Relaxed surfaces of CsAt (Pm-3m)

Miller indices refer to the conventional cell with roughly a = 4.7 Å. A slab's termination, or an adsorbate's site, needn't be the most stable one. Unless it was free, the lattice is the bulk crystal's, which may come from another functional.

A (110) slab (5 At and 5 Cs atoms), relaxed in r2SCAN+rVV10:
10
Lattice="4.6405 0 0 0 6.5626 0 0 0 29.5052" pbc="T T F"
At 2.32 3.281 8.163
Cs 0 0 8.25
Cs 0 3.281 11.448
At 2.32 0 11.474
Cs 0 0 14.753
At 2.32 3.281 14.753
At 2.32 0 18.031
Cs 0 3.281 18.058
Cs 0 0 21.255
At 2.32 3.281 21.342

A (321) slab (13 At and 13 Cs atoms), relaxed in r2SCAN+rVV10:
26
Lattice="8.0375 0 0 2.6792 10.0245 0 0 0 31.2626" pbc="T T F"
At 7.034 10.013 8.155
Cs 3.037 9.965 8.255
At 4.043 6.418 9.409
Cs 8.051 6.49 9.499
At 1.178 2.881 10.622
Cs 5.176 2.852 10.671
Cs 5.407 9.302 11.889
At 9.429 9.306 11.93
Cs 2.682 5.733 13.14
At 6.694 5.729 13.167
At 3.998 2.149 14.383
Cs 8.026 2.147 14.378
At 4.019 8.592 15.631
Cs 8.038 8.592 15.631
At 1.36 5.011 16.88
Cs 5.37 5.013 16.885
Cs 2.676 1.428 18.123
At 6.702 1.431 18.096
At 6.646 7.879 19.333
Cs 2.63 7.882 19.373
At 4.18 4.28 20.641
Cs 8.22 4.309 20.592
Cs 5.345 0.67 21.764
At 1.315 0.742 21.854
Cs 5.001 7.22 23.008
At 9.041 7.172 23.108

A (211) slab (16 At and 16 Cs atoms), relaxed in r2SCAN+rVV10:
32
Lattice="8.0375 0 0 0 13.1252 0 0 0 31.5357" pbc="T T F"
At 4.521 0 8.132
Cs 0.52 0 8.232
Cs 5.43 3.213 10.134
At 1.417 3.286 10.061
At 1.417 9.839 10.061
Cs 5.43 9.912 10.134
At 6.496 6.563 11.911
Cs 2.794 0 11.972
At 6.819 0 12.018
Cs 2.459 6.563 11.98
Cs 0.004 3.291 13.863
At 4.017 3.269 13.88
Cs 0.004 9.835 13.863
At 4.017 9.856 13.88
Cs 5.312 6.563 15.734
At 1.388 0 15.781
Cs 5.404 0 15.802
At 1.291 6.563 15.755
Cs 2.675 3.272 17.672
At 6.699 3.294 17.655
At 6.699 9.832 17.655
Cs 2.675 9.853 17.672
At 3.897 6.563 19.518
Cs 0.221 0 19.556
At 4.22 0 19.625
Cs 7.922 6.563 19.564
Cs 5.287 3.35 21.402
Cs 5.287 9.776 21.402
At 1.262 3.277 21.475
At 1.262 9.849 21.475
Cs 2.159 6.563 23.303
At 6.195 6.563 23.404

A (221) slab (20 At and 20 Cs atoms), relaxed in r2SCAN+rVV10:
40
Lattice="10.3764 0 0 -4.1506 12.4517 0 0 0 31.8482" pbc="T T F"
At 1.021 0.317 8.19
Cs 2.04 3.89 8.976
Cs -0.131 10.567 8.985
At 2.828 7.83 9.601
At 5.245 1.761 9.728
Cs 4.255 11.768 10.348
Cs 6.127 5.53 10.563
At -1.042 3.272 11.275
At -3.056 9.211 11.251
Cs 2.053 0.681 12.015
Cs 0.04 6.939 12.246
At 3.118 4.483 12.843
At 1.054 10.741 12.806
Cs 6.253 2.064 13.565
Cs 4.137 8.317 13.553
At 5.2 12.089 14.327
At 7.228 5.89 14.414
Cs -0.009 3.458 15.141
Cs -2.082 9.681 15.153
At 3.096 1.029 15.871
At 1.055 7.272 15.978
Cs 4.16 4.843 16.708
Cs 2.082 11.072 16.695
At 7.299 2.411 17.434
At 5.177 8.664 17.521
Cs 8.274 6.237 18.283
Cs -4.137 12.436 18.296
At 1.033 3.818 19.005
At -1.054 10.012 19.042
Cs 4.111 1.362 19.602
Cs 2.097 7.62 19.834
At 5.193 5.029 20.573
At 3.056 11.542 20.598
Cs 8.399 2.771 21.285
Cs 6.122 8.985 21.5
At -1.094 6.541 22.12
At 1.323 0.471 22.247
Cs 2.111 4.411 22.873
Cs 0.131 10.186 22.864
At 3.13 7.984 23.658

A (111) slab (12 At and 12 Cs atoms), relaxed in r2SCAN+rVV10:
24
Lattice="6.5626 0 0 0 11.3668 0 0 0 32.455" pbc="T T F"
Cs 0 0.026 8.364
At 3.281 9.652 9.337
At 0 3.647 9.443
Cs 0 7.386 10.776
Cs 3.281 2.066 10.973
At 0 11.311 12.21
At 3.281 5.735 12.255
Cs 0 3.788 13.537
Cs 3.281 9.476 13.517
At 3.281 1.895 14.905
At 0 7.575 14.87
Cs 3.281 5.71 16.225
Cs 0 11.34 16.23
At 0 3.788 17.55
At 3.281 9.475 17.585
Cs 3.281 1.896 18.918
Cs 0 7.574 18.938
At 3.281 5.739 20.245
At 0 11.315 20.2
Cs 0 3.618 21.482
Cs 3.281 9.664 21.679
At 3.281 2.037 23.012
At 0 7.398 23.118
Cs 3.281 5.658 24.091

A (210) slab (14 At and 14 Cs atoms), relaxed in r2SCAN+rVV10:
28
Lattice="9.2809 0 0 0 10.3764 0 0 0 30.9069" pbc="T T F"
Cs 0 0.535 8.406
At 2.324 3.343 9.254
At 6.957 3.343 9.254
Cs 4.64 6.211 10.399
Cs 0 6.127 10.492
At 2.275 9.287 11.167
At 7.006 9.287 11.167
Cs 4.64 1.994 12.136
Cs 0 2.108 12.374
At 2.341 5.173 13.463
At 6.94 5.173 13.463
Cs 0 8.335 14.394
Cs 4.64 8.336 14.362
At 2.32 1.038 15.453
At 6.961 1.038 15.453
Cs 0 4.116 16.544
Cs 4.64 4.117 16.513
At 2.299 7.278 17.444
At 6.982 7.278 17.444
Cs 4.64 10.344 18.533
Cs 0 0.082 18.771
At 2.366 3.164 19.74
At 6.915 3.164 19.74
Cs 4.64 6.325 20.415
Cs 0 6.241 20.508
At 2.316 9.108 21.653
At 6.965 9.108 21.653
Cs 4.64 1.541 22.501

A (100) slab (6 At and 6 Cs atoms), relaxed in r2SCAN+rVV10:
12
Lattice="6.5626 0 0 0 6.5626 0 0 0 30.3014" pbc="T T F"
Cs 0 0 8.682
At 3.281 0 10.51
At 0 3.281 10.51
Cs 3.281 3.281 12.693
Cs 0 0 12.95
At 3.281 0 15.151
At 0 3.281 15.151
Cs 3.281 3.281 17.352
Cs 0 0 17.608
At 3.281 0 19.791
At 0 3.281 19.791
Cs 3.281 3.281 21.619

A (321) slab (26 At and 26 Cs atoms), relaxed in r2SCAN+rVV10:
52
Lattice="8.0375 0 0 -2.6792 20.0491 0 0 0 32.5028" pbc="T T F"
At 1.758 20.022 8.144
Cs -2.245 19.982 8.23
At 4.265 6.438 9.39
At -1.224 16.45 9.419
Cs 0.258 6.419 9.48
Cs 2.79 16.498 9.508
At 1.248 2.851 10.624
Cs 5.238 2.851 10.656
Cs -0.045 12.937 10.748
At 3.979 12.897 10.657
At 1.131 9.332 11.847
Cs 5.123 9.31 11.885
Cs 0.091 19.317 11.909
At 4.111 19.323 11.938
Cs 2.692 5.725 13.122
At 6.707 5.715 13.144
At 1.369 15.76 13.184
Cs 5.386 15.751 13.161
Cs -0.002 2.148 14.386
At 4.011 2.144 14.379
At -1.359 12.179 14.405
Cs 2.666 12.177 14.379
Cs -0.038 8.588 15.593
At 3.976 8.593 15.602
At -1.32 18.616 15.648
Cs 2.701 18.62 15.653
At 1.32 5.013 16.855
Cs 5.336 5.01 16.85
Cs 0.038 15.041 16.91
At 4.062 15.036 16.9
Cs 2.681 1.432 18.117
At 6.706 1.437 18.123
At 1.359 11.451 18.098
Cs 5.371 11.452 18.123
Cs 2.651 7.878 19.342
At 6.669 7.87 19.318
At 1.331 17.914 19.358
Cs 5.346 17.904 19.38
Cs -0.091 4.313 20.594
At 3.927 4.306 20.565
Cs 2.915 14.319 20.618
At -1.131 14.298 20.656
Cs 5.478 0.729 21.847
Cs 0.045 10.692 21.754
At 4.058 10.732 21.846
At 1.431 0.729 21.879
Cs 5.248 7.131 22.995
Cs -0.258 17.21 23.023
At 1.224 7.18 23.084
At 3.772 17.191 23.113
Cs 2.245 3.647 24.272
At 6.28 3.607 24.359

A (211) slab (8 At and 8 Cs atoms), relaxed in r2SCAN+rVV10:
16
Lattice="6.5626 0 0 0 8.0375 0 0 0 29.6412" pbc="T T F"
At 0 4.284 8.171
Cs 0 0.267 8.258
At 3.281 1.213 10.046
Cs 3.281 5.201 10.096
Cs 0 2.725 11.962
At 0 6.74 11.999
At 3.281 3.981 13.865
Cs 3.281 8.013 13.869
At 0 1.377 15.776
Cs 0 5.383 15.772
At 3.281 6.656 17.643
Cs 3.281 2.633 17.679
Cs 0 0.157 19.545
At 0 4.146 19.595
Cs 3.281 5.091 21.383
At 3.281 1.075 21.47

A (111) slab (12 At and 12 Cs atoms), relaxed in r2SCAN+rVV10:
24
Lattice="6.5626 0 0 0 11.3668 0 0 0 32.455" pbc="T T F"
At 0 0.005 8.228
Cs 3.281 9.737 9.355
Cs 0 3.566 9.523
At 0 7.406 10.73
At 3.281 2.056 10.922
Cs 0 11.324 12.139
Cs 3.281 5.721 12.35
At 3.281 9.488 13.484
At 0 3.774 13.578
Cs 3.281 1.893 14.89
Cs 0 7.578 14.858
At 0 11.335 16.187
At 3.281 5.715 16.268
Cs 0 3.791 17.565
Cs 3.281 9.472 17.597
At 3.281 1.91 18.877
At 0 7.562 18.971
Cs 0 11.329 20.105
Cs 3.281 5.726 20.316
At 0 3.627 21.533
At 3.281 9.644 21.725
Cs 3.281 2.117 22.932
Cs 0 7.313 23.1
At 3.281 5.679 24.227

A (210) slab (14 At and 14 Cs atoms), relaxed in r2SCAN+rVV10:
28
Lattice="9.2809 0 0 0 10.3764 0 0 0 30.9069" pbc="T T F"
At 2.32 9.753 8.287
Cs 0.082 2.296 9.36
Cs 4.558 2.296 9.36
At 6.961 5.225 10.28
At 2.32 5.181 10.364
Cs 0.101 8.227 11.199
Cs 4.539 8.227 11.199
At 6.961 0.931 12.146
At 2.32 1.065 12.433
Cs 4.653 4.167 13.412
Cs 9.269 4.167 13.412
At 2.32 7.293 14.443
At 6.961 7.288 14.369
Cs 0 0 15.453
Cs 4.64 0 15.453
At 2.32 3.088 16.538
At 6.961 3.083 16.464
Cs 0.012 6.209 17.495
Cs 4.628 6.209 17.495
At 6.961 9.312 18.474
At 2.32 9.445 18.76
Cs 4.742 2.15 19.708
Cs 9.18 2.15 19.708
At 6.961 5.195 20.543
At 2.32 5.151 20.627
Cs 4.723 8.081 21.547
Cs 9.199 8.081 21.547
At 6.961 0.624 22.62

A (110) slab (7 At and 7 Cs atoms), relaxed in r2SCAN+rVV10 with the first 2 atoms held:
14
Lattice="4.6405 0 0 0 6.5626 0 0 0 36.0678" pbc="T T F"
At 2.32 0 18.034
Cs 0 3.281 18.034
At 2.32 3.281 8.163
Cs 0 0 8.25
Cs 0 3.281 11.448
At 2.32 0 11.474
Cs 0 0 14.753
At 2.32 3.281 14.753
Cs 0 0 21.315
At 2.32 3.281 21.315
At 2.32 0 24.594
Cs 0 3.281 24.62
Cs 0 0 27.817
At 2.32 3.281 27.904
